Relaxed surfaces of SrTi3O7 (P21/m)

Miller indices refer to the conventional cell with roughly a = 10.8 Å, b = 3.8 Å, c = 6.5 Å, beta = 98.3°. A slab's termination, or an adsorbate's site, needn't be the most stable one. Unless it was free, the lattice is the bulk crystal's, which may come from another functional.

A (100) slab (28 O, 4 Sr and 12 Ti atoms), relaxed in r2SCAN:
44
Lattice="6.6445 0 0 0 7.602 0 0 0 24.5446" pbc="T T F"
O 0.917 1.118 7.747
O 3.194 2.791 7.662
O 0.91 4.511 7.784
O 2.644 6.598 7.838
Sr 5.815 2.815 7.916
Ti 2.617 1.036 8.143
Ti 2.605 4.747 8.157
Sr 6.626 6.628 8.69
O 4.701 0.762 8.765
O 4.692 4.855 8.765
O 2.5 1.003 10.038
O 2.488 4.731 10.062
Ti 4.501 0.909 10.53
Ti 4.491 4.743 10.533
O 6.459 0.841 10.782
O 6.449 4.852 10.795
O 4.497 2.836 10.941
O 4.425 6.638 11.005
Ti 1.384 0.955 11.593
Ti 1.363 4.748 11.61
O 1.615 2.859 12.034
O 1.668 6.642 12.041
O 3.534 0.946 12.456
O 3.588 4.729 12.463
Ti 3.839 2.84 12.887
Ti 3.818 6.633 12.904
O 0.778 0.949 13.492
O 0.705 4.752 13.556
O 5.398 2.736 13.702
O 5.388 6.746 13.715
Ti 0.711 2.845 13.964
Ti 0.701 6.679 13.967
O 2.714 2.857 14.436
O 2.702 6.584 14.459
O 0.51 2.733 15.733
O 0.502 6.826 15.732
Sr 5.221 0.96 15.807
Ti 2.597 2.841 16.34
Ti 2.585 6.552 16.355
Sr 6.032 4.772 16.582
O 2.558 0.99 16.659
O 4.292 3.077 16.713
O 2.009 4.797 16.836
O 4.286 6.469 16.751

A (001) slab (28 O, 4 Sr and 12 Ti atoms), relaxed in r2SCAN:
44
Lattice="3.801 0 0 0 10.7103 0 0 0 28.3195" pbc="T T F"
O 2.851 1.65 7.444
Ti 0.95 1.941 7.838
O 0.95 3.752 7.887
O 2.851 5.755 8.596
Ti 0.95 5.275 8.884
O 2.851 9.258 8.995
O 0.95 7.246 9.358
Ti 2.851 7.605 9.436
O 0.95 1.522 9.565
O 0.95 4.595 10.52
Sr 0.95 9.978 10.592
Sr 2.851 2.598 10.811
O 2.851 7.932 11.307
O 2.851 0.296 11.943
O 2.851 5.241 12.436
O 0.95 2.983 12.499
Ti 0.95 4.751 12.522
Ti 2.851 7.236 12.954
O 0.95 6.809 13.228
Ti 2.851 0.229 13.726
O 2.851 8.905 13.818
O 0.95 0.525 14.022
O 2.851 2.147 14.298
O 0.95 4.478 14.502
Ti 0.95 2.443 14.593
O 2.851 6.574 15.092
Ti 0.95 6.146 15.366
Ti 2.851 8.632 15.798
O 2.851 10.399 15.821
O 0.95 8.141 15.883
O 0.95 2.376 16.377
O 0.95 5.451 17.012
Sr 0.95 0.074 17.509
Sr 2.851 3.404 17.728
O 2.851 8.787 17.799
O 2.851 1.15 18.754
Ti 0.95 5.777 18.884
O 2.851 6.136 18.961
O 0.95 4.125 19.325
Ti 2.851 8.107 19.436
O 0.95 7.628 19.724
O 2.851 9.631 20.433
Ti 2.851 0.731 20.481
O 0.95 1.022 20.875

A (11-1) slab (56 O, 8 Sr and 24 Ti atoms), relaxed in r2SCAN:
88
Lattice="7.6549 0 0 -3.1337 10.9242 0 0 0 29.0255" pbc="T T F"
O -0.836 6.766 7.889
O 5.9 4.147 8.42
O 2.349 1.276 8.6
O -1.769 9.439 8.559
Ti -0.424 5.122 8.687
O 1.004 3.912 9.228
O 7.249 1.407 9.319
Ti -1.349 7.831 9.272
Sr 3.599 9.999 9.42
Ti -0.379 10.625 9.39
O 1.916 6.394 9.545
Sr 5.008 2.406 9.814
O 1.37 10.904 9.801
Ti 1.142 2.03 9.857
O 0.126 8.575 10.051
O -0.768 6.044 10.306
Ti 2.413 4.753 10.373
O 2.763 2.988 10.737
O 1.823 0.198 10.842
O 5.01 7.804 10.786
O 4.254 5.068 10.987
Ti 1.087 7.206 10.973
O 2.371 8.264 11.584
Ti 5.584 5.986 11.725
O 0.433 2.134 11.832
O 3.896 10.327 11.823
O 1.564 5.359 11.852
O 5.311 2.145 12.33
Ti 4.142 8.628 12.366
Sr 1.399 10.651 12.45
Ti 0.992 0.462 12.645
O -0.187 7.147 12.574
O -1.14 4.62 12.656
Ti 6.792 2.687 13.15
Sr 3.19 3.3 13.201
O -1.885 9.385 13.214
O 4.84 6.862 13.274
O 2.554 0.904 13.382
Ti 0.502 5.387 13.55
O -0.149 1.035 14.047
O 0.775 3.73 14.082
Ti -0.917 8.038 14.113
O 3.17 8.607 14.07
O 2.279 5.829 14.393
O 0.46 9.001 14.633
O 5.098 0.176 14.944
Ti 3.656 6.792 14.912
O 6.022 2.87 14.979
O -0.43 6.223 14.955
Ti 2.237 9.443 15.475
O 3.319 3.002 15.643
Sr 2.682 0.606 15.824
O 4.624 5.444 15.811
O -2.101 7.968 15.751
Ti 6.735 1.218 15.876
Ti 4.881 3.443 16.381
O 3.88 10.21 16.37
O 2.927 7.683 16.452
Sr 1.34 4.178 16.576
O 0.562 1.761 16.695
Ti -1.403 6.202 16.66
O 5.44 1.772 17.193
O -1.157 4.503 17.203
O 1.175 9.471 17.174
Ti 4.81 8.844 17.301
O 0.368 6.566 17.441
O -1.514 9.761 18.039
Ti 1.652 7.624 18.052
O 4.05 3.708 18.184
O 5.384 7.026 18.24
O 3.11 0.918 18.289
O 3.508 8.786 18.72
Ti 0.326 10.077 18.652
O 2.613 6.254 18.975
Sr 0.865 1.5 19.212
Ti 4.731 1.875 19.169
O 1.369 3.926 19.225
O 0.823 8.436 19.48
Ti 3.119 4.205 19.635
Sr -0.86 4.83 19.606
O 6.279 2.499 19.706
Ti 4.089 6.999 19.753
O 1.735 10.918 19.798
Ti 3.163 9.708 20.338
O 3.524 2.629 20.425
O 4.508 5.391 20.467
O 4.494 10.683 20.605
O 3.575 8.064 21.137

A (010) slab (42 O, 6 Sr and 18 Ti atoms), relaxed in r2SCAN:
66
Lattice="6.6445 0 0 -1.4358 10.6136 0 0 0 24.9025" pbc="T T F"
O 2.712 7.316 7.477
O 0.605 8.589 7.496
O 5.509 6.503 7.55
O 3.305 0.632 7.662
Sr 5.888 1.458 7.652
O 4.096 9.725 7.68
O 4.373 4 7.789
O 1.647 5.054 7.807
Ti 3.851 5.852 7.839
Ti 0.76 6.804 7.822
Ti 2.35 9.433 7.858
O 1.013 0.776 9.316
Ti 2.785 1.033 9.449
Sr -1.04 8.958 9.452
Ti 4.444 3.612 9.601
O -0.198 3.746 9.649
Ti 1.376 4.537 9.585
O 3.655 5.646 9.647
O 0.682 6.639 9.639
O 1.986 9.694 9.631
O 4.702 1.821 9.674
O 2.508 3.048 9.659
Sr -0.095 1.634 11.449
O 4.163 9.894 11.378
O 2.916 0.73 11.458
O 4.46 4.131 11.504
O 1.678 5.09 11.471
Ti 3.808 6.041 11.586
O 5.361 6.86 11.602
Ti 0.735 7.024 11.59
O 2.667 7.571 11.579
O 0.444 8.765 11.633
Ti 2.426 9.56 11.572
Ti 2.783 1.054 13.331
O 4.764 1.848 13.27
O 2.542 3.042 13.323
Ti 4.473 3.59 13.312
O -0.152 3.753 13.301
Ti 1.401 4.572 13.317
O 3.53 5.524 13.431
O 0.748 6.483 13.398
O 2.293 9.884 13.444
O 1.045 0.72 13.524
Sr 5.304 8.979 13.454
O 2.7 7.565 15.244
O 0.507 8.793 15.229
O 3.222 0.92 15.271
O 4.526 3.975 15.264
O 1.554 4.968 15.255
Ti 3.833 6.077 15.318
O 5.407 6.867 15.253
Ti 0.765 7.002 15.302
Sr 6.249 1.655 15.451
Ti 2.424 9.581 15.454
O 4.196 9.837 15.586
Ti 2.858 1.18 17.044
Ti 4.448 3.81 17.08
Ti 1.358 4.762 17.064
O 3.562 5.559 17.096
O 0.836 6.614 17.114
O 1.113 0.888 17.222
O 1.903 9.981 17.241
Sr -0.679 9.156 17.251
O 4.604 2.025 17.406
O 2.496 3.297 17.426
O -0.301 4.111 17.352
